Relaxed crystal structures

La3GdW6O24 (P1), relaxed in r2SCAN:
{"group": "P1", "cell": {"a": 7.068, "b": 7.054, "c": 11.652, "alpha": 100.73, "beta": 100.67, "gamma": 112.53}, "sites": [["Gd", "1a", 0.0495, 0.3049, 0.0921], ["La", "1a", 0.6934, 0.9458, 0.4019], ["La", "1a", 0.9442, 0.6919, 0.9056], ["La", "1a", 0.3091, 0.0563, 0.5961], ["W", "1a", 0.1187, 0.8822, 0.2459], ["W", "1a", 0.8835, 0.1186, 0.7508], ["W", "1a", 0.8021, 0.5128, 0.5481], ["W", "1a", 0.4937, 0.1994, 0.9588], ["W", "1a", 0.1944, 0.4886, 0.4442], ["W", "1a", 0.508, 0.7939, 0.0473], ["O", "1a", 0.9742, 0.0625, 0.8908], ["O", "1a", 0.9515, 0.029, 0.6151], ["O", "1a", 0.0285, 0.9553, 0.1125], ["O", "1a", 0.0559, 0.9717, 0.3834], ["O", "1a", 0.7728, 0.3682, 0.9657], ["O", "1a", 0.6362, 0.2332, 0.5394], ["O", "1a", 0.2306, 0.6179, 0.0379], ["O", "1a", 0.3612, 0.7692, 0.4546], ["O", "1a", 0.9006, 0.332, 0.4187], ["O", "1a", 0.6765, 0.0923, 0.0742], ["O", "1a", 0.0968, 0.6678, 0.5747], ["O", "1a", 0.3301, 0.9027, 0.9317], ["O", "1a", 0.6758, 0.601, 0.4406], ["O", "1a", 0.396, 0.3201, 0.063], ["O", "1a", 0.3219, 0.3979, 0.5496], ["O", "1a", 0.5952, 0.6677, 0.9393], ["O", "1a", 0.9833, 0.3972, 0.7771], ["O", "1a", 0.6041, 0.008, 0.7181], ["O", "1a", 0.0122, 0.6015, 0.2108], ["O", "1a", 0.3976, 0.9862, 0.2728], ["O", "1a", 0.7943, 0.649, 0.6912], ["O", "1a", 0.3599, 0.1998, 0.8131], ["O", "1a", 0.1984, 0.358, 0.2984], ["O", "1a", 0.6476, 0.7898, 0.19]]}

La3CmW6O24 (P1), relaxed in r2SCAN:
{"group": "P1", "cell": {"a": 7.088, "b": 7.081, "c": 11.672, "alpha": 100.73, "beta": 100.63, "gamma": 112.55}, "sites": [["Cm", "1a", 0.0517, 0.3061, 0.0936], ["La", "1a", 0.6929, 0.9448, 0.4026], ["La", "1a", 0.9445, 0.6919, 0.905], ["La", "1a", 0.3085, 0.0556, 0.5961], ["W", "1a", 0.1188, 0.8817, 0.2474], ["W", "1a", 0.8826, 0.1182, 0.7505], ["W", "1a", 0.8012, 0.5102, 0.5472], ["W", "1a", 0.4927, 0.1995, 0.9569], ["W", "1a", 0.1964, 0.4898, 0.4479], ["W", "1a", 0.5083, 0.7965, 0.0469], ["O", "1a", 0.9731, 0.0583, 0.8886], ["O", "1a", 0.9497, 0.0284, 0.6149], ["O", "1a", 0.0289, 0.952, 0.1133], ["O", "1a", 0.055, 0.9715, 0.3842], ["O", "1a", 0.7707, 0.3687, 0.9646], ["O", "1a", 0.6341, 0.2321, 0.539], ["O", "1a", 0.2313, 0.6232, 0.0381], ["O", "1a", 0.3642, 0.7686, 0.4573], ["O", "1a", 0.9025, 0.3308, 0.422], ["O", "1a", 0.6741, 0.0932, 0.0739], ["O", "1a", 0.0959, 0.6682, 0.5739], ["O", "1a", 0.3304, 0.9039, 0.93], ["O", "1a", 0.6756, 0.5992, 0.4406], ["O", "1a", 0.3972, 0.3212, 0.0617], ["O", "1a", 0.323, 0.3991, 0.553], ["O", "1a", 0.5965, 0.6707, 0.9398], ["O", "1a", 0.9844, 0.3963, 0.7784], ["O", "1a", 0.6041, 0.0099, 0.7189], ["O", "1a", 0.0128, 0.6022, 0.214], ["O", "1a", 0.397, 0.9862, 0.2757], ["O", "1a", 0.7954, 0.6457, 0.6906], ["O", "1a", 0.3594, 0.2014, 0.8121], ["O", "1a", 0.1999, 0.3582, 0.3027], ["O", "1a", 0.6458, 0.7923, 0.1899]]}

La3GdW6O24 (P1), relaxed in HSEsol:
{"group": "P1", "cell": {"a": 7.006, "b": 6.989, "c": 11.582, "alpha": 100.96, "beta": 100.85, "gamma": 112.19}, "sites": [["Gd", "1a", 0.0488, 0.3048, 0.0914], ["La", "1a", 0.6933, 0.9457, 0.4026], ["La", "1a", 0.9446, 0.6919, 0.9061], ["La", "1a", 0.3093, 0.0563, 0.5951], ["W", "1a", 0.1176, 0.8836, 0.2458], ["W", "1a", 0.8846, 0.1168, 0.7504], ["W", "1a", 0.802, 0.5113, 0.5467], ["W", "1a", 0.4944, 0.1995, 0.959], ["W", "1a", 0.1951, 0.4903, 0.4458], ["W", "1a", 0.507, 0.7937, 0.0465], ["O", "1a", 0.9739, 0.0605, 0.8907], ["O", "1a", 0.9525, 0.029, 0.6141], ["O", "1a", 0.0289, 0.9565, 0.112], ["O", "1a", 0.0549, 0.972, 0.3838], ["O", "1a", 0.7723, 0.3682, 0.965], ["O", "1a", 0.6352, 0.2336, 0.5395], ["O", "1a", 0.2308, 0.6182, 0.038], ["O", "1a", 0.3627, 0.7692, 0.4546], ["O", "1a", 0.9006, 0.3307, 0.4222], ["O", "1a", 0.6766, 0.0923, 0.0718], ["O", "1a", 0.0974, 0.6694, 0.5714], ["O", "1a", 0.3294, 0.9026, 0.9337], ["O", "1a", 0.6734, 0.5998, 0.4405], ["O", "1a", 0.3968, 0.3224, 0.0625], ["O", "1a", 0.325, 0.3994, 0.5499], ["O", "1a", 0.5946, 0.6655, 0.9395], ["O", "1a", 0.9832, 0.3955, 0.7781], ["O", "1a", 0.6054, 0.0079, 0.7164], ["O", "1a", 0.0121, 0.603, 0.2096], ["O", "1a", 0.3964, 0.9862, 0.2742], ["O", "1a", 0.8021, 0.652, 0.6913], ["O", "1a", 0.3575, 0.1938, 0.8124], ["O", "1a", 0.1916, 0.3559, 0.2987], ["O", "1a", 0.6501, 0.7958, 0.1903]]}

La3GdW6O23S (P1), relaxed in r2SCAN:
{"group": "P1", "cell": {"a": 7.102, "b": 7.07, "c": 11.832, "alpha": 100.29, "beta": 100.25, "gamma": 112.72}, "sites": [["Gd", "1a", 0.0362, 0.2976, 0.0778], ["La", "1a", 0.6926, 0.942, 0.4029], ["La", "1a", 0.9483, 0.6951, 0.9084], ["La", "1a", 0.3087, 0.0571, 0.5986], ["W", "1a", 0.1081, 0.8748, 0.2438], ["W", "1a", 0.8825, 0.1221, 0.7503], ["W", "1a", 0.8125, 0.5148, 0.5599], ["W", "1a", 0.49, 0.1944, 0.9527], ["W", "1a", 0.2184, 0.5058, 0.4752], ["W", "1a", 0.509, 0.7938, 0.0476], ["O", "1a", 0.972, 0.0625, 0.8875], ["O", "1a", 0.9481, 0.0314, 0.6168], ["O", "1a", 0.0298, 0.9511, 0.1096], ["O", "1a", 0.0429, 0.9451, 0.3827], ["O", "1a", 0.7689, 0.3627, 0.9579], ["O", "1a", 0.6308, 0.2352, 0.5391], ["O", "1a", 0.2318, 0.6151, 0.0354], ["O", "1a", 0.3853, 0.7818, 0.4801], ["O", "1a", 0.9259, 0.3376, 0.4414], ["O", "1a", 0.6727, 0.0912, 0.0703], ["O", "1a", 0.1096, 0.6755, 0.5907], ["O", "1a", 0.3314, 0.8998, 0.9298], ["O", "1a", 0.7065, 0.6165, 0.4554], ["O", "1a", 0.3915, 0.3144, 0.0538], ["O", "1a", 0.3405, 0.4145, 0.5794], ["O", "1a", 0.6009, 0.6701, 0.9437], ["O", "1a", 0.9837, 0.4001, 0.7743], ["O", "1a", 0.6058, 0.0166, 0.7219], ["O", "1a", -0.0027, 0.595, 0.2005], ["O", "1a", 0.3843, 0.9572, 0.2759], ["O", "1a", 0.7965, 0.6479, 0.6979], ["O", "1a", 0.356, 0.1959, 0.8107], ["S", "1a", 0.2665, 0.3586, 0.3057], ["O", "1a", 0.6471, 0.7958, 0.1894]]}

La3GdW6O23F (P1), relaxed in r2SCAN:
{"group": "P1", "cell": {"a": 6.922, "b": 6.993, "c": 11.888, "alpha": 100.92, "beta": 101.41, "gamma": 112.15}, "sites": [["Gd", "1a", 0.0749, 0.3189, 0.0942], ["La", "1a", 0.684, 0.9448, 0.3966], ["La", "1a", 0.9668, 0.6995, 0.9083], ["La", "1a", 0.302, 0.052, 0.5883], ["W", "1a", 0.0824, 0.8816, 0.2405], ["W", "1a", 0.8882, 0.1175, 0.7508], ["W", "1a", 0.8025, 0.5194, 0.5548], ["W", "1a", 0.4851, 0.2195, 0.9423], ["W", "1a", 0.189, 0.4816, 0.4397], ["W", "1a", 0.5423, 0.7985, 0.049], ["O", "1a", 0.9818, 0.0567, 0.8883], ["O", "1a", 0.9424, 0.0254, 0.613], ["O", "1a", 0.0237, 0.9619, 0.1027], ["O", "1a", 0.046, 0.9655, 0.3874], ["O", "1a", 0.7754, 0.3415, 0.9595], ["O", "1a", 0.6438, 0.2354, 0.543], ["O", "1a", 0.2518, 0.6354, 0.0398], ["O", "1a", 0.3503, 0.7647, 0.4519], ["O", "1a", 0.8922, 0.3373, 0.4129], ["F", "1a", 0.7172, 0.122, 0.1175], ["O", "1a", 0.1007, 0.6639, 0.5814], ["O", "1a", 0.3885, 0.9335, 0.9353], ["O", "1a", 0.6718, 0.6065, 0.4479], ["O", "1a", 0.4019, 0.3226, 0.061], ["O", "1a", 0.32, 0.3927, 0.5457], ["O", "1a", 0.6071, 0.631, 0.9475], ["O", "1a", 0.995, 0.3999, 0.7814], ["O", "1a", 0.6036, 0.017, 0.7211], ["O", "1a", -0.0027, 0.601, 0.1984], ["O", "1a", 0.3685, 0.9843, 0.2754], ["O", "1a", 0.7951, 0.6534, 0.6966], ["O", "1a", 0.3341, 0.2126, 0.8018], ["O", "1a", 0.197, 0.352, 0.2965], ["O", "1a", 0.6946, 0.8049, 0.1986]]}

La2MnHfW6O24 (P1), relaxed in r2SCAN:
{"group": "P1", "cell": {"a": 6.842, "b": 6.869, "c": 11.67, "alpha": 100.09, "beta": 102.08, "gamma": 114.05}, "sites": [["Mn", "1a", 0.0698, 0.3178, 0.0895], ["La", "1a", 0.6982, 0.9445, 0.4009], ["Hf", "1a", 0.9576, 0.7029, 0.9174], ["La", "1a", 0.2965, 0.0324, 0.5987], ["W", "1a", 0.1048, 0.8577, 0.238], ["W", "1a", 0.9004, 0.1345, 0.7682], ["W", "1a", 0.775, 0.5316, 0.5851], ["W", "1a", 0.4882, 0.2191, 0.9525], ["W", "1a", 0.2231, 0.443, 0.4168], ["W", "1a", 0.5126, 0.8048, 0.039], ["O", "1a", 0.9775, 0.0567, 0.9046], ["O", "1a", 0.9344, 0.0198, 0.6249], ["O", "1a", 0.0198, 0.9014, 0.0899], ["O", "1a", 0.0518, 0.9554, 0.3792], ["O", "1a", 0.7713, 0.4145, 0.9554], ["O", "1a", 0.6656, 0.2338, 0.552], ["O", "1a", 0.2188, 0.6239, 0.0334], ["O", "1a", 0.3389, 0.7435, 0.4526], ["O", "1a", 0.9336, 0.3228, 0.3997], ["O", "1a", 0.6843, 0.1101, 0.0559], ["O", "1a", 0.0656, 0.6564, 0.6071], ["O", "1a", 0.2993, 0.9021, 0.9258], ["O", "1a", 0.6601, 0.6041, 0.457], ["O", "1a", 0.4075, 0.3449, 0.062], ["O", "1a", 0.3495, 0.3742, 0.5451], ["O", "1a", 0.6014, 0.683, 0.9305], ["O", "1a", 1.001, 0.4262, 0.7992], ["O", "1a", 0.6071, 0.0269, 0.7412], ["O", "1a", 0.0121, 0.5721, 0.2116], ["O", "1a", 0.3993, 0.9806, 0.2735], ["O", "1a", 0.7693, 0.6492, 0.736], ["O", "1a", 0.3215, 0.2081, 0.8084], ["O", "1a", 0.231, 0.3209, 0.2708], ["O", "1a", 0.6705, 0.8117, 0.1836]]}

LaScW3O12 (P-1), no spin, relaxed in r2SCAN:
{"group": "P-1", "cell": {"a": 6.894, "b": 6.927, "c": 11.363, "alpha": 100.88, "beta": 98.66, "gamma": 114.04}, "sites": [["La", "2i", 0.2024, 0.4479, 0.403], ["Sc", "2i", 0.4663, 0.2345, 0.9168], ["W", "2i", 0.0319, 0.249, 0.0407], ["W", "2i", 0.2962, 0.0423, 0.5887], ["W", "2i", 0.3726, 0.6191, 0.764], ["O", "2i", 0.0259, 0.9369, 0.606], ["O", "2i", 0.0293, 0.3935, 0.1869], ["O", "2i", 0.1298, 0.0356, 0.937], ["O", "2i", 0.1632, 0.7354, 0.0674], ["O", "2i", 0.1768, 0.5855, 0.6259], ["O", "2i", 0.2913, 0.8413, 0.4639], ["O", "2i", 0.3023, 0.3566, 0.7879], ["O", "2i", 0.3164, 0.4305, 0.0338], ["O", "2i", 0.3665, 0.2859, 0.2664], ["O", "2i", 0.3899, 0.3055, 0.5524], ["O", "2i", 0.4235, 0.8088, 0.9097], ["O", "2i", 0.4566, 0.0649, 0.7354]]}

La3MnW5ReO24 (P1), relaxed in r2SCAN:
{"group": "P1", "cell": {"a": 7.104, "b": 7.077, "c": 11.478, "alpha": 99.26, "beta": 101.24, "gamma": 113.51}, "sites": [["Mn", "1a", 0.0509, 0.3026, 0.0812], ["La", "1a", 0.6921, 0.9502, 0.4049], ["La", "1a", 0.9443, 0.6817, 0.9056], ["La", "1a", 0.3172, 0.0584, 0.6026], ["Re", "1a", 0.1166, 0.8931, 0.246], ["W", "1a", 0.8924, 0.1208, 0.7534], ["W", "1a", 0.8029, 0.5145, 0.5459], ["W", "1a", 0.5068, 0.1945, 0.9663], ["W", "1a", 0.1847, 0.4862, 0.4295], ["W", "1a", 0.5044, 0.7799, 0.0477], ["O", "1a", 0.9839, 0.0642, 0.8949], ["O", "1a", 0.9605, 0.0334, 0.6165], ["O", "1a", 0.0219, 0.9569, 0.114], ["O", "1a", 0.0627, 0.9891, 0.3804], ["O", "1a", 0.7864, 0.368, 0.9731], ["O", "1a", 0.6331, 0.2326, 0.5358], ["O", "1a", 0.2286, 0.6013, 0.0437], ["O", "1a", 0.3515, 0.7723, 0.4447], ["O", "1a", 0.8928, 0.3335, 0.4106], ["O", "1a", 0.6801, 0.0782, 0.0725], ["O", "1a", 0.0963, 0.6658, 0.572], ["O", "1a", 0.3274, 0.8936, 0.9387], ["O", "1a", 0.6796, 0.6077, 0.437], ["O", "1a", 0.4145, 0.316, 0.0693], ["O", "1a", 0.3142, 0.392, 0.5345], ["O", "1a", 0.5966, 0.6578, 0.9424], ["O", "1a", 0.9868, 0.3985, 0.7755], ["O", "1a", 0.6111, 0.0013, 0.7168], ["O", "1a", 0.0018, 0.6218, 0.2166], ["O", "1a", 0.3892, 0.9935, 0.2666], ["O", "1a", 0.7903, 0.642, 0.6892], ["O", "1a", 0.3726, 0.1926, 0.815], ["O", "1a", 0.1827, 0.3659, 0.2807], ["O", "1a", 0.6476, 0.7901, 0.1975]]}

La3MnW5ReO24 (P1), relaxed in HSEsol:
{"group": "P1", "cell": {"a": 7.053, "b": 7.022, "c": 11.398, "alpha": 99.68, "beta": 101.25, "gamma": 113.18}, "sites": [["Mn", "1a", 0.0456, 0.3056, 0.0821], ["La", "1a", 0.6916, 0.9484, 0.406], ["La", "1a", 0.9456, 0.6829, 0.9059], ["La", "1a", 0.3165, 0.0577, 0.6018], ["Re", "1a", 0.1159, 0.8927, 0.2466], ["W", "1a", 0.8936, 0.1202, 0.7537], ["W", "1a", 0.8012, 0.5105, 0.5433], ["W", "1a", 0.507, 0.1958, 0.9659], ["W", "1a", 0.1857, 0.4884, 0.4336], ["W", "1a", 0.504, 0.7817, 0.0469], ["O", "1a", 0.9832, 0.0625, 0.8949], ["O", "1a", 0.9601, 0.0322, 0.6158], ["O", "1a", 0.0222, 0.9551, 0.1145], ["O", "1a", 0.0615, 0.9886, 0.3811], ["O", "1a", 0.7849, 0.3696, 0.9717], ["O", "1a", 0.6292, 0.2314, 0.5352], ["O", "1a", 0.2296, 0.6045, 0.0437], ["O", "1a", 0.3553, 0.7723, 0.4466], ["O", "1a", 0.8928, 0.3299, 0.4158], ["O", "1a", 0.681, 0.0795, 0.0699], ["O", "1a", 0.0956, 0.667, 0.5669], ["O", "1a", 0.3274, 0.8955, 0.9403], ["O", "1a", 0.6753, 0.6038, 0.4363], ["O", "1a", 0.4173, 0.3199, 0.0694], ["O", "1a", 0.3167, 0.393, 0.5364], ["O", "1a", 0.5962, 0.6577, 0.9419], ["O", "1a", 0.9884, 0.3977, 0.7767], ["O", "1a", 0.613, 0.0042, 0.7162], ["O", "1a", 0.0025, 0.6222, 0.2169], ["O", "1a", 0.3878, 0.9922, 0.2692], ["O", "1a", 0.7991, 0.6434, 0.689], ["O", "1a", 0.3688, 0.1888, 0.8144], ["O", "1a", 0.1756, 0.3647, 0.2829], ["O", "1a", 0.6493, 0.7966, 0.1973]]}

La3GdW6O24 (P1), relaxed in r2SCAN:
{"group": "P1", "cell": {"a": 6.903, "b": 6.905, "c": 12.056, "alpha": 99.7, "beta": 100.45, "gamma": 112.99}, "sites": [["Gd", "1a", 0.6138, 0.3671, 0.2382], ["La", "1a", 0.7116, 0.9597, 0.413], ["La", "1a", 0.9493, 0.701, 0.9178], ["La", "1a", 0.3081, 0.0589, 0.5958], ["W", "1a", 0.1273, 0.8666, 0.2546], ["W", "1a", 0.8932, 0.1285, 0.75], ["W", "1a", 0.8018, 0.542, 0.5716], ["W", "1a", 0.4429, 0.2085, 0.9213], ["W", "1a", 0.2013, 0.465, 0.4076], ["W", "1a", 0.5315, 0.7893, 0.0865], ["O", "1a", 0.9827, 0.044, 0.873], ["O", "1a", 0.9438, 0.0256, 0.6113], ["O", "1a", 0.0043, 0.9164, 0.1298], ["O", "1a", 0.0614, 0.9783, 0.3809], ["O", "1a", 0.7278, 0.3285, 0.9387], ["O", "1a", 0.6677, 0.2483, 0.5454], ["O", "1a", 0.244, 0.6915, 0.0653], ["O", "1a", 0.342, 0.7634, 0.442], ["O", "1a", 0.9032, 0.3232, 0.3791], ["O", "1a", 0.6527, 0.0785, 0.1249], ["O", "1a", 0.0886, 0.6624, 0.5931], ["O", "1a", 0.3372, 0.9229, 0.9018], ["O", "1a", 0.6949, 0.6048, 0.4406], ["O", "1a", 0.4052, 0.3197, 0.0573], ["O", "1a", 0.3116, 0.3882, 0.5265], ["O", "1a", 0.6028, 0.6805, 0.9649], ["O", "1a", 0.9876, 0.4146, 0.782], ["O", "1a", 0.6047, 0.019, 0.7152], ["O", "1a", -0.0036, 0.5799, 0.2391], ["O", "1a", 0.4237, 1.0197, 0.2858], ["O", "1a", 0.7496, 0.651, 0.6988], ["O", "1a", 0.3199, 0.2472, 0.7856], ["O", "1a", 0.2864, 0.3633, 0.2917], ["O", "1a", 0.632, 0.7171, 0.2177]]}

La3GdW6O24 (C2), relaxed in r2SCAN:
{"group": "C2", "cell": {"a": 7.596, "b": 11.588, "c": 12.018, "beta": 108.22}, "sites": [["La", "2a", 0, 0, 0], ["La", "4c", 0.1571, 0.2523, 0.8183], ["Gd", "2b", 0, 0.7504, 0.5], ["W", "2a", 0, 0.505, 0], ["W", "2b", 0, 0.2643, 0.5], ["W", "4c", 0.1646, 0.7477, 0.8372], ["W", "4c", 0.1763, 0.0001, 0.3389], ["O", "4c", 0.014, 0.4131, 0.1187], ["O", "4c", 0.0232, 0.0892, 0.6957], ["O", "4c", 0.037, 0.664, 0.1802], ["O", "4c", 0.0396, 0.3459, 0.6329], ["O", "4c", 0.1198, 0.1683, 0.1307], ["O", "4c", 0.1295, 0.5937, 0.6292], ["O", "4c", 0.1351, 0.823, 0.7061], ["O", "4c", 0.1489, 0.9212, 0.2008], ["O", "4c", 0.1746, 0.9094, 0.4573], ["O", "4c", 0.1831, 0.8354, 0.9653], ["O", "4c", 0.2049, 0.1822, 0.5211], ["O", "4c", 0.2179, 0.5844, 0.0326]]}
